Relaxed surfaces of TaBe2 (Fd-3m)

Miller indices refer to the conventional cell with roughly a = 6.5 Å. A slab's termination, or an adsorbate's site, needn't be the most stable one. Unless it was free, the lattice is the bulk crystal's, which may come from another functional.

A (111) slab (8 Be and 4 Ta atoms), relaxed in RPBE with the first 6 atoms held:
12
Lattice="4.6406 0 0 -2.3203 4.0189 0 0 0 21.0572" pbc="T T F"
Ta 3.48 0.67 6.332
Be 1.16 2.009 6.652
Ta -1.16 3.349 7.207
Be 0 1.34 8.568
Be 2.32 1.34 8.568
Be 1.16 3.349 8.568
Ta -1.16 3.349 10.002
Be 3.48 0.67 10.438
Ta 1.16 2.009 10.994
Be 2.332 0.007 12.157
Be 4.629 0.007 12.157
Be 3.48 1.996 12.157

A (111) slab (8 Be and 4 Ta atoms), relaxed in RPBE with the first 6 atoms held:
12
Lattice="4.6406 0 0 -2.3203 4.0189 0 0 0 21.0572" pbc="T T F"
Be 2.328 0.005 6.412
Be 4.632 0.005 6.412
Be 3.48 2 6.412
Ta 1.16 2.009 7.621
Be 3.48 0.67 8.095
Ta -1.16 3.349 8.568
Be -0.007 1.335 10.009
Be 2.328 1.335 10.009
Be 1.16 3.357 10.009
Ta -1.16 3.349 11.359
Be 1.16 2.009 11.919
Ta 3.48 0.67 12.241

A (111) slab with H added as an adsorbate (24 Be, 1 H and 12 Ta atoms), relaxed in RPBE with the first 18 atoms held:
37
Lattice="0 8.0377 0 -6.9609 4.0189 0 0 0 21.0572" pbc="T T F"
Ta -1.16 0.67 6.332
Ta -3.48 4.689 6.332
Ta -5.801 8.708 6.332
Be -3.48 2.009 6.652
Be -5.801 6.028 6.652
Be -1.16 6.028 6.652
Ta -5.801 3.349 7.207
Ta -1.16 3.349 7.207
Ta -3.48 7.368 7.207
Be -2.32 1.34 8.568
Be 0 1.34 8.568
Be -3.48 3.349 8.568
Be -4.641 5.358 8.568
Be -2.32 5.358 8.568
Be 0 5.358 8.568
Be -5.801 7.368 8.568
Be -1.16 7.368 8.568
Be -4.641 9.377 8.568
Ta -1.153 3.346 9.991
Ta -5.8 3.357 9.991
Ta -3.485 7.365 9.985
Be -3.468 4.686 10.435
Be -5.797 8.72 10.435
Be -1.169 8.703 10.417
Ta -3.469 2.006 10.993
Ta -5.81 6.023 11.043
Ta -1.157 6.04 10.993
Be -4.596 3.999 12.138
Be -2.317 4.035 12.149
Be -2.327 8.034 12.136
Be -6.955 8.086 12.138
Be -5.785 10.042 12.149
Be -0.013 0.015 12.155
Be -1.154 1.991 12.155
Be -3.468 6.014 12.154
Be -4.647 8.055 12.154
H -6.742 5.485 12.746

A (111) slab with H added as an adsorbate (24 Be, 1 H and 12 Ta atoms), relaxed in RPBE with the first 18 atoms held:
37
Lattice="0 8.0377 0 -6.9609 4.0189 0 0 0 21.0572" pbc="T T F"
Be -0.008 0.005 6.412
Be -1.16 2 6.412
Be -4.632 4.024 6.412
Be -2.328 4.024 6.412
Be -3.48 6.019 6.412
Be -6.953 8.042 6.412
Be -4.649 8.042 6.412
Be -2.312 8.042 6.412
Be -5.801 10.038 6.412
Ta -3.48 2.009 7.621
Ta -5.801 6.028 7.621
Ta -1.16 6.028 7.621
Be -1.16 0.67 8.095
Be -3.48 4.689 8.095
Be -5.801 8.708 8.095
Ta -5.801 3.349 8.568
Ta -1.16 3.349 8.568
Ta -3.48 7.368 8.568
Be -2.309 1.337 10.001
Be -0.003 1.335 10
Be -3.477 3.354 10.009
Be -4.628 5.36 10.003
Be -2.334 5.358 10.012
Be -5.781 7.375 10.02
Be -1.177 7.379 10.006
Be -6.958 9.369 10.005
Be -4.64 9.367 10.004
Ta -1.147 3.345 11.373
Ta -3.475 7.377 11.42
Ta -5.81 11.372 11.353
Be -5.771 6.017 11.924
Be -1.176 6.029 11.918
Be -3.472 10.029 11.925
Ta -1.167 0.674 12.235
Ta -3.499 4.637 12.244
Ta -5.837 8.759 12.244
H -4.401 6.386 12.848

A (111) slab with H added as an adsorbate (24 Be, 1 H and 12 Ta atoms), relaxed in RPBE with the first 18 atoms held:
37
Lattice="0 8.0377 0 -6.9609 4.0189 0 0 0 21.0572" pbc="T T F"
Ta -1.16 0.67 6.332
Ta -3.48 4.689 6.332
Ta -5.801 8.708 6.332
Be -3.48 2.009 6.652
Be -5.801 6.028 6.652
Be -1.16 6.028 6.652
Ta -5.801 3.349 7.207
Ta -1.16 3.349 7.207
Ta -3.48 7.368 7.207
Be -2.32 1.34 8.568
Be 0 1.34 8.568
Be -3.48 3.349 8.568
Be -4.641 5.358 8.568
Be -2.32 5.358 8.568
Be 0 5.358 8.568
Be -5.801 7.368 8.568
Be -1.16 7.368 8.568
Be -4.641 9.377 8.568
Ta -5.793 3.354 9.95
Ta -1.163 3.353 9.994
Ta -3.479 7.363 9.994
Be -3.478 4.69 10.433
Be -5.809 8.715 10.445
Be -1.158 8.697 10.445
Ta -5.803 6.01 10.987
Ta -3.497 10.054 10.987
Ta -1.146 6.037 11.056
Be -1.173 1.992 12.145
Be -4.619 4.031 12.139
Be -6.941 7.997 12.141
Be -4.662 8.035 12.145
Be -2.346 8.076 12.141
Be -2.344 4.011 12.163
Be -3.499 6.011 12.163
Be -0.011 8.034 12.157
Be -5.81 10.039 12.157
H -0.244 6.557 12.746

A (111) slab with H added as an adsorbate (24 Be, 1 H and 12 Ta atoms), relaxed in RPBE with the first 18 atoms held:
37
Lattice="0 8.0377 0 -6.9609 4.0189 0 0 0 21.0572" pbc="T T F"
Be -0.008 0.005 6.412
Be -1.16 2 6.412
Be -4.632 4.024 6.412
Be -2.328 4.024 6.412
Be -3.48 6.019 6.412
Be -6.953 8.042 6.412
Be -4.649 8.042 6.412
Be -2.312 8.042 6.412
Be -5.801 10.038 6.412
Ta -3.48 2.009 7.621
Ta -5.801 6.028 7.621
Ta -1.16 6.028 7.621
Be -1.16 0.67 8.095
Be -3.48 4.689 8.095
Be -5.801 8.708 8.095
Ta -5.801 3.349 8.568
Ta -1.16 3.349 8.568
Ta -3.48 7.368 8.568
Be -2.317 1.338 9.998
Be -0.009 1.333 10.004
Be -3.493 3.356 10.009
Be -4.638 5.35 10.011
Be -2.329 5.352 10.014
Be -5.799 7.379 10.014
Be -1.158 7.379 10.004
Be -6.952 9.379 10.011
Be -4.653 9.385 10.009
Ta -1.154 3.349 11.369
Ta -5.817 3.359 11.399
Ta -3.477 7.362 11.369
Be -3.486 2.013 11.908
Be -5.803 6.026 11.928
Be -1.159 6.031 11.928
Ta -1.163 0.672 12.233
Ta -3.449 4.691 12.25
Ta -5.787 8.679 12.25
H -4.658 2.689 12.853

A (111) slab with N added as an adsorbate (24 Be, 1 N and 12 Ta atoms), relaxed in RPBE with the first 18 atoms held:
37
Lattice="0 8.0377 0 -6.9609 4.0189 0 0 0 21.0572" pbc="T T F"
Be -0.008 0.005 6.412
Be -1.16 2 6.412
Be -4.632 4.024 6.412
Be -2.328 4.024 6.412
Be -3.48 6.019 6.412
Be -6.953 8.042 6.412
Be -4.649 8.042 6.412
Be -2.312 8.042 6.412
Be -5.801 10.038 6.412
Ta -3.48 2.009 7.621
Ta -5.801 6.028 7.621
Ta -1.16 6.028 7.621
Be -1.16 0.67 8.095
Be -3.48 4.689 8.095
Be -5.801 8.708 8.095
Ta -5.801 3.349 8.568
Ta -1.16 3.349 8.568
Ta -3.48 7.368 8.568
Be -3.477 3.356 10.047
Be -6.941 5.315 10.004
Be -4.61 5.345 10.047
Be -2.336 5.367 9.976
Be -5.804 7.375 10.047
Be -1.16 7.357 10.01
Be -2.34 9.334 10.004
Be -6.945 9.386 9.976
Be -4.671 9.364 10.047
Ta -1.16 3.195 11.337
Ta -5.79 3.358 11.41
Ta -3.491 7.377 11.41
Be -5.76 6.04 11.936
Be -3.521 10.058 11.936
Be -1.16 6.183 11.966
Ta -3.241 4.74 12.349
Ta -1.16 8.693 12.268
Ta -6.04 8.759 12.349
N -1.16 4.701 12.792

A (111) slab with N added as an adsorbate (24 Be, 1 N and 12 Ta atoms), relaxed in RPBE with the first 18 atoms held:
37
Lattice="0 8.0377 0 -6.9609 4.0189 0 0 0 21.0572" pbc="T T F"
Be -0.008 0.005 6.412
Be -1.16 2 6.412
Be -4.632 4.024 6.412
Be -2.328 4.024 6.412
Be -3.48 6.019 6.412
Be -6.953 8.042 6.412
Be -4.649 8.042 6.412
Be -2.312 8.042 6.412
Be -5.801 10.038 6.412
Ta -3.48 2.009 7.621
Ta -5.801 6.028 7.621
Ta -1.16 6.028 7.621
Be -1.16 0.67 8.095
Be -3.48 4.689 8.095
Be -5.801 8.708 8.095
Ta -5.801 3.349 8.568
Ta -1.16 3.349 8.568
Ta -3.48 7.368 8.568
Be -0.042 1.296 9.971
Be -3.469 3.319 9.978
Be -4.65 5.364 9.994
Be -2.288 5.363 9.978
Be -5.784 7.426 9.971
Be -1.161 7.369 10.024
Be -2.351 9.332 9.992
Be -6.937 9.426 9.992
Be -4.642 9.378 10.024
Ta -1.104 3.317 11.225
Ta -5.753 3.454 11.436
Ta -3.548 7.274 11.436
Be -1.145 6.084 11.907
Be -6.025 6.158 11.903
Be -3.521 10.006 11.907
N -4.664 5.372 11.976
Ta -1.303 8.716 12.244
Ta -5.88 8.827 12.244
Ta -3.048 4.439 12.495
